Relaxed crystal structures

GaAl4Sb5 (I-4), relaxed in r2SCAN:
{"group": "I-4", "cell": {"a": 9.753, "c": 6.169}, "sites": [["Ga", "2a", 0, 0, 0], ["Al", "8g", 0.2005, 0.3999, 0.0004], ["Sb", "2c", 0, 0.5, 0.25], ["Sb", "8g", 0.1995, 0.9005, 0.2486]]}
